Relaxed surfaces of Zn2SnO4 (P4122)

Miller indices refer to the conventional cell with roughly a = 6.1 Å, c = 8.6 Å. A slab's termination, or an adsorbate's site, needn't be the most stable one. Unless it was free, the lattice is the bulk crystal's, which may come from another functional.

A (112) slab (64 O, 16 Sn and 32 Zn atoms), relaxed in r2SCAN:
112
Lattice="8.6742 0 0 0 12.2252 0 0 0 26.6752" pbc="T T F"
O 0.981 9.914 7.109
O 1.176 6.45 7.162
O 4.981 6.802 7.284
O 5.782 9.845 7.405
Zn 7.881 9.821 7.42
Sn 2.991 6.797 7.547
Zn 2.049 9.926 8.603
O 7.292 2.289 8.74
Zn 8.647 6.688 8.665
Sn 5.501 8.24 8.687
O 3.464 2.158 8.781
O 7.394 5.214 8.8
O 3.356 8.329 8.811
O 7.526 8.297 8.799
Sn 5.428 11.24 8.827
O 3.431 11.422 8.762
O 7.434 11.39 8.812
O 3.414 5.316 8.858
Zn 5.451 5.344 8.878
Zn 5.379 2.275 8.993
Zn 8.329 0.781 9.171
Zn 2.5 3.717 9.21
Sn 3.17 0.674 10.141
O 5.299 0.584 10.171
Sn 7.554 3.756 10.153
O 5.392 6.885 10.229
O 5.508 9.76 10.2
Zn 7.677 9.817 10.242
O 1.161 0.717 10.31
O 5.479 3.798 10.263
O 0.981 3.76 10.361
O 1.205 6.762 10.436
O 1.031 9.862 10.397
Zn 3.442 6.766 10.518
O 7.63 2.306 11.667
Zn 0.985 11.423 11.744
O 3.19 11.509 11.744
Zn 6.513 0.686 11.84
O 3.187 2.029 11.764
O 7.729 5.138 11.765
Zn 6.55 6.778 11.812
Sn 1.158 8.364 11.751
Zn 4.34 9.844 11.821
Zn 0.977 2.141 11.902
Zn 4.335 3.699 11.862
Sn 1.139 5.228 11.867
O 3.172 5.287 11.877
O 3.181 8.267 11.902
O 7.727 8.407 11.883
O 7.616 11.279 11.85
O 1.051 3.734 13.244
O 1.149 6.817 13.2
O 1.163 0.635 13.251
Sn 3.202 0.615 13.337
Zn 7.64 3.65 13.287
O 0.963 9.802 13.263
Sn 7.539 9.883 13.339
O 5.3 0.695 13.412
Zn 3.303 6.848 13.388
O 5.388 6.764 13.431
O 5.501 9.863 13.425
O 5.486 3.681 13.476
O 3.39 2.09 14.792
O 7.518 2.231 14.773
O 7.509 5.21 14.798
Sn 5.476 5.27 14.809
Zn 8.672 6.798 14.814
Zn 5.314 8.356 14.773
Zn 2.176 9.811 14.835
O 3.279 11.444 14.825
Zn 0.003 0.654 14.855
Sn 5.495 2.133 14.924
Zn 2.213 3.719 14.863
O 3.392 5.359 14.91
O 7.524 8.469 14.911
O 7.527 11.213 14.931
Zn 5.323 11.3 14.931
O 3.293 8.191 15.008
O 5.542 3.735 16.239
Zn 7.779 3.731 16.157
O 5.368 0.636 16.278
O 5.318 6.737 16.314
Zn 3.34 0.68 16.433
O 1.055 3.613 16.447
O 1.142 6.7 16.412
O 5.498 9.78 16.365
O 1.171 0.738 16.475
Sn 3.216 6.741 16.522
Sn 7.507 9.823 16.535
O 0.962 9.913 16.504
Zn 6.837 6.781 17.465
Zn 3.992 9.716 17.504
Zn 1.042 8.222 17.683
Zn 1.114 5.154 17.797
O 7.751 5.182 17.818
Sn 1.091 11.483 17.848
O 3.189 2.201 17.876
O 7.694 2.168 17.864
O 3.057 5.284 17.875
O 2.954 8.208 17.935
O 7.801 8.339 17.894
O 3.097 11.332 17.863
O 7.768 11.301 17.914
Sn 1.164 2.258 17.988
Zn 4.31 3.81 18.01
Zn 6.386 0.571 18.073
Sn 7.328 3.701 19.128
O 1.445 0.652 19.27
Zn 3.544 0.677 19.255
O 0.644 3.696 19.391
O 5.513 4.048 19.514
O 5.319 0.583 19.566

A (102) slab (48 O, 12 Sn and 24 Zn atoms), relaxed in r2SCAN with the first 36 atoms held:
84
Lattice="6.1336 0 0 0 14.9899 0 0 0 24.855" pbc="T T F"
O 4.555 1.267 10.516
O 1.579 1.365 10.656
Zn 1.38 4.951 10.665
O 1.579 8.537 10.674
Zn 1.557 10.553 10.678
Zn 4.754 12.446 10.665
Zn 1.557 14.339 10.652
O 4.555 8.635 10.814
O 0.063 3.639 11.523
O 2.929 3.61 11.502
Zn 0 7.318 11.635
Sn 3.067 7.363 11.603
O 3.204 11.203 11.642
O 6.071 11.194 11.608
O 1.567 6.21 12.348
Zn 4.577 0.587 12.414
Sn 1.435 2.441 12.427
Zn 4.577 4.296 12.441
O 4.567 6.27 12.434
Sn 4.698 9.936 12.427
O 4.567 13.602 12.421
O 1.567 13.662 12.507
O 3.204 8.669 13.213
O 6.071 8.679 13.247
Zn 0 12.555 13.22
O 0.063 1.244 13.332
Sn 3.067 12.509 13.252
O 2.929 1.273 13.353
O 4.555 11.237 14.041
O 1.579 3.517 14.199
Zn 1.557 5.534 14.203
Zn 4.754 7.426 14.19
Zn 1.557 9.319 14.177
O 1.579 11.336 14.181
Zn 1.38 14.921 14.19
O 4.555 3.616 14.339
O 1.56 13.332 7.164
Zn 4.763 2.337 7.348
O 4.556 13.465 7.426
Zn 1.586 0.182 7.534
O 6.032 1.021 7.793
O 3.199 1.153 8.022
O 3.205 8.077 8
O 5.959 8.188 7.98
Zn 0.041 12.334 8.109
Sn 3.007 12.349 8.158
O 4.521 3.551 8.726
Zn 4.594 6.713 8.844
Zn 4.566 9.303 8.763
O 1.54 11.179 8.829
O 4.565 11.207 8.822
Sn 1.485 7.583 8.864
Sn 4.682 14.89 8.919
O 1.49 3.629 9.02
Sn 3.008 2.586 9.714
Zn 6.066 2.738 9.757
O 0.134 6.285 9.78
O 3.19 13.659 9.759
O 6.082 13.7 9.761
O 2.919 6.262 9.868
O 6.07 6.202 15.11
O 3.227 6.254 15.101
O 2.952 13.52 15.071
O 0.076 13.572 15.081
Sn 3.06 2.346 15.181
Zn 0.063 2.248 15.437
Zn 4.577 14.472 15.546
O 1.608 1.115 15.784
O 4.577 1.254 15.928
Sn 1.443 12.4 15.944
Sn 4.723 4.848 15.978
Zn 4.472 10.677 16.028
O 1.558 8.609 16.076
O 4.559 8.713 16.233
O 3.142 3.775 16.688
O 0.027 3.747 16.784
Zn 0.043 7.335 16.791
Sn 3.111 7.389 16.763
O 0.009 11.324 16.905
O 2.805 11.308 16.957
Zn 1.358 10.046 17.244
Zn 1.572 4.641 17.28
O 4.626 6.29 17.497
O 1.611 6.523 17.752

A (103) slab (64 O, 16 Sn and 32 Zn atoms), relaxed in r2SCAN with the first 44 atoms held:
112
Lattice="6.1336 0 0 0 20.3175 0 0 0 24.6861" pbc="T T F"
Sn 3.067 16.202 10.411
Zn 0 16.253 10.387
Sn 1.435 0.875 10.452
Zn 0 5.815 10.518
Sn 3.067 5.866 10.494
Zn 4.754 11.034 10.452
Zn 4.577 2.699 10.787
Zn 1.557 12.9 10.768
O 1.567 4.601 11.028
O 4.555 14.813 10.967
O 4.567 4.645 11.123
O 1.579 14.885 11.122
O 0.063 19.856 11.136
O 3.204 9.64 11.199
O 6.071 9.637 11.164
O 2.929 19.881 11.161
Sn 4.698 8.257 11.753
Zn 1.38 18.415 11.753
O 3.204 6.873 12.306
O 6.071 6.876 12.341
O 2.929 16.949 12.345
O 1.579 1.628 12.384
O 4.567 11.868 12.382
O 0.063 16.974 12.37
O 4.555 1.7 12.539
O 1.567 11.912 12.477
Zn 1.557 3.613 12.738
Zn 4.577 13.814 12.718
Sn 3.067 10.647 13.011
Zn 0 10.698 12.988
Zn 0 0.26 13.118
Sn 3.067 0.311 13.095
Zn 4.754 5.479 13.053
Sn 1.435 15.638 13.053
Zn 1.557 7.346 13.368
Zn 4.577 17.462 13.388
O 4.555 9.258 13.568
O 1.567 19.363 13.629
O 1.579 9.33 13.722
O 0.063 14.302 13.737
O 4.567 19.408 13.724
O 3.204 4.085 13.8
O 6.071 4.082 13.765
O 2.929 14.327 13.761
O 0.293 17.767 6.885
O 6.086 7.576 7.018
O 4.564 2.608 7.154
O 1.552 12.597 7.201
O 1.543 2.445 7.332
O 4.552 12.631 7.424
Zn 6.071 1.421 7.811
Zn 4.579 4.331 7.844
Sn 1.333 6.469 7.82
Sn 3.135 1.391 7.879
Zn 0.046 11.456 7.925
Zn 1.55 14.362 7.895
Zn 5.221 16.869 7.887
Sn 2.997 11.427 7.968
Zn 1.235 18.52 8.24
O 4.612 0.108 8.295
O 2.946 5.221 8.442
Zn 5.029 8.351 8.351
O 1.54 10.126 8.402
O 4.567 10.164 8.426
O 0.097 5.027 8.518
O 6.051 15.145 8.527
O 1.651 0.038 8.557
O 3.167 15.158 8.59
Zn 1.392 3.572 9.102
Sn 4.656 13.796 9.129
O 1.592 7.206 9.716
O 4.549 17.44 9.682
O 0.058 2.214 9.793
O 2.931 2.22 9.767
O 3.194 12.39 9.774
O 6.057 12.447 9.78
O 4.589 7.244 9.918
O 1.554 17.457 9.887
Zn 4.566 19.45 10.043
Zn 1.576 9.224 10.141
Sn 4.648 2.756 14.393
Zn 1.452 12.902 14.43
O 3.17 1.333 14.912
O 2.915 11.415 14.947
O 5.989 1.286 14.997
O 4.625 6.324 15.031
O 1.56 6.353 15.031
O 0.135 11.366 15.043
O 1.6 16.459 14.985
O 4.625 16.429 15.106
Zn 1.513 18.432 15.418
Zn 4.612 8.225 15.524
Zn 1.5 2.13 15.57
Zn 0.072 5.065 15.569
Zn 4.605 12.098 15.624
Sn 1.493 9.978 15.65
Zn 6.041 14.942 15.652
Zn 4.688 20.216 15.652
Sn 3.081 5.111 15.823
Sn 3.018 15.088 15.84
O 4.635 3.811 16.125
O 1.526 3.853 16.228
O 4.535 13.839 16.238
O 1.465 13.922 16.19
O 3.163 19.079 16.311
O 0.205 8.669 16.433
O 2.992 8.935 16.399
O 5.982 18.808 16.467
Sn 4.429 17.642 16.735
Zn 1.675 7.446 16.859
O 2.813 6.157 17.497
O 3.396 16.214 17.526

A (103) slab (64 O, 16 Sn and 32 Zn atoms), relaxed in r2SCAN with the first 48 atoms held:
112
Lattice="6.1336 0 0 0 20.3175 0 0 0 25.2361" pbc="T T F"
O 1.567 8.26 10.465
O 4.555 18.365 10.527
Zn 4.577 10.161 10.706
Zn 1.557 20.277 10.726
Zn 4.754 1.826 11.041
Zn 0 7.045 10.976
Sn 3.067 6.995 10.999
Sn 1.435 11.985 11.041
Zn 0 16.925 11.106
Sn 3.067 16.976 11.083
Zn 1.557 3.693 11.356
Zn 4.577 13.809 11.376
O 4.555 5.605 11.555
O 1.567 15.711 11.617
O 1.579 5.678 11.71
O 0.063 10.649 11.724
O 2.929 10.674 11.749
O 4.567 15.755 11.712
O 3.204 0.433 11.788
O 6.071 0.43 11.753
Zn 1.38 9.208 12.341
Sn 4.698 19.366 12.341
O 2.929 7.741 12.933
O 3.204 17.983 12.895
O 6.071 17.986 12.93
O 4.567 2.66 12.971
O 0.063 7.766 12.958
O 1.579 12.738 12.972
O 1.567 2.705 13.066
O 4.555 12.81 13.127
Zn 4.577 4.606 13.307
Zn 1.557 14.722 13.326
Sn 3.067 1.44 13.6
Zn 0 1.49 13.577
Sn 1.435 6.43 13.642
Zn 4.754 16.589 13.642
Zn 0 11.37 13.707
Sn 3.067 11.421 13.683
Zn 4.577 8.254 13.977
Zn 1.557 18.455 13.957
O 4.555 0.05 14.156
O 1.567 10.156 14.218
O 1.579 0.123 14.311
O 0.063 5.094 14.325
O 4.567 10.2 14.313
O 2.929 5.119 14.35
O 3.204 15.195 14.389
O 6.071 15.192 14.353
O 0.35 8.51 7.447
O 2.83 18.776 7.644
Zn 1.391 20.072 7.552
O 1.575 3.421 7.736
O 4.585 13.666 7.74
O 0.019 18.766 7.697
O 1.569 13.512 7.917
O 4.597 3.551 7.966
Zn 6.09 12.489 8.409
Zn 4.591 15.381 8.446
Sn 1.45 17.516 8.428
Sn 3.076 2.315 8.479
Zn 0.018 2.358 8.479
Zn 1.56 5.2 8.46
Zn 5.24 7.69 8.467
Sn 3.156 12.456 8.481
Zn 4.489 19.267 8.676
O 4.549 0.946 8.8
Zn 1.259 9.299 8.81
O 1.535 1.005 8.948
O 4.624 11.171 8.92
O 0.119 16.133 9.031
O 6.071 5.958 9.119
O 2.941 16.196 9.097
O 3.175 5.963 9.171
O 1.644 11.129 9.151
Sn 4.672 4.627 9.734
Zn 1.424 14.666 9.681
O 3.206 3.184 10.314
O 6.06 3.232 10.33
O 4.559 8.211 10.259
O 1.571 18.282 10.322
O 0.066 13.331 10.377
O 2.943 13.301 10.36
Sn 4.677 13.864 15.01
Zn 1.468 3.632 15.091
O 2.919 2.185 15.515
O 3.169 12.481 15.503
O 0.17 2.151 15.6
O 1.647 7.268 15.553
O 6.021 12.432 15.635
O 1.526 17.453 15.607
O 4.533 17.494 15.644
O 4.65 7.217 15.682
Zn 1.542 9.206 16.015
Zn 4.505 19.47 16.112
Zn 4.614 2.792 16.218
Zn 6.02 5.669 16.245
Zn 4.722 10.998 16.249
Zn 1.528 13.323 16.215
Sn 3.008 16.25 16.164
Zn 0.02 16.296 16.199
Sn 1.428 0.603 16.306
Sn 3.03 5.859 16.419
O 4.571 15.007 16.704
O 4.518 4.578 16.798
O 1.463 4.734 16.8
O 3.196 9.874 16.894
O 1.549 15.065 16.909
O 6.004 9.6 17.049
O 6.062 19.955 17.032
O 2.995 20.088 17.063
Sn 4.455 8.417 17.31
O 3.42 7 18.103

A (211) slab (64 O, 16 Sn and 32 Zn atoms), relaxed in r2SCAN with the first 47 atoms held:
112
Lattice="10.5752 0 0 -3.4603 11.7253 0 0 0 24.5202" pbc="T T F"
O 3.588 1.917 10.294
O 2.74 4.874 10.4
O 0.937 10.659 10.36
Zn 1.729 1.345 10.633
Zn 0.026 7.216 10.573
Zn 5.263 0.736 10.799
Sn -0.832 3.816 10.888
Zn 2.757 9.718 10.864
Sn 4.341 3.68 10.971
Sn 3.533 6.731 11.013
Zn -2.709 9.504 10.995
Zn 7.041 6.119 11.246
Zn 8.798 0.313 11.266
O 6.109 2.686 11.42
O 4.36 8.516 11.528
O 0.006 5.528 11.597
O 5.138 5.538 11.577
O -0.888 8.628 11.607
O 3.478 11.477 11.622
O 0.769 2.766 11.694
O -1.74 11.364 11.706
Sn 0.024 10.362 12.153
Zn 1.754 4.631 12.367
O 4.417 0.409 12.818
O 3.503 3.538 12.819
O 8.946 3.515 12.818
O 2.706 6.381 12.838
O 1.789 9.51 12.844
O 7.145 9.384 12.907
O 9.758 0.616 13.014
O 7.955 6.401 12.974
Zn 7.043 2.957 13.187
Zn 5.286 8.812 13.246
Zn -1.754 8.203 13.412
Zn -0.8 5.459 13.478
Sn 2.725 11.283 13.501
Sn -0.024 2.472 13.627
Zn 4.309 5.246 13.609
Sn -2.676 11.147 13.585
Zn 3.483 1.86 13.86
Zn 1.78 7.78 13.88
O -0.908 10.152 14.034
O 0.803 4.258 14.141
O 1.581 1.28 14.191
O 7.024 1.269 14.211
O 6.129 4.37 14.22
O -0.079 7.219 14.236
O 2.046 6.222 7.545
O 1.033 9.149 7.518
O 3.558 0.439 7.582
Zn 2.041 1.534 7.571
O 2.827 3.202 7.641
O 8.964 0.303 7.686
O 7.233 6.201 7.699
O 6.434 9.088 7.797
O 8.13 3.315 7.858
Zn 4.357 2.094 8.303
Zn 9.626 2.134 8.304
Zn 8.873 5.107 8.29
Sn 2.39 7.989 8.271
Zn 3.771 11.472 8.304
Zn 5.535 5.755 8.386
Sn 7.982 7.915 8.442
Sn 6.98 10.916 8.442
Zn 1.842 4.614 8.533
Zn 0.138 10.486 8.502
O 0.725 1.016 8.838
O -1.83 9.872 8.828
O 6.138 1.212 8.942
O -0.948 6.884 8.861
O 3.543 9.674 8.906
O -0.028 3.956 8.986
O 5.306 3.921 9.071
O 4.3 7.059 9.076
Sn 7.074 2.942 9.524
Zn 5.271 8.805 9.665
O 7.049 7.81 10.246
O 8.794 2.028 10.29
O 7.966 4.675 10.289
O 1.9 7.779 10.27
O 6.241 10.599 10.278
O 5.285 7.113 14.253
O 4.34 10.222 14.269
Sn 7.073 6.099 14.799
Zn 8.748 0.37 15.079
O 1.856 10.875 15.421
O 9.733 2.095 15.492
O 8.817 5.279 15.507
O 7.999 7.833 15.481
O 7.051 11.036 15.48
O 4.466 2.133 15.622
O 3.554 5.109 15.641
O 2.737 8.06 15.671
Zn -0.071 10.347 15.889
Zn 1.616 4.544 15.975
Zn 6.323 1.29 16.144
Zn 5.391 3.968 16.081
Sn 4.358 6.905 16.078
Zn 6.86 9.228 16.096
Sn 3.512 9.891 16.129
Zn 0.862 1.08 16.199
Zn 8.542 3.483 16.194
Sn -0.591 7.05 16.185
O 6.003 5.889 16.586
O 4.165 11.64 16.745
O 2.507 0.105 16.821
O 5.085 8.724 16.778
O 1.705 2.788 16.862
O 6.881 2.98 16.854
O -0.281 8.804 16.944
O 0.651 5.807 16.994
Sn 3.379 1.821 17.315
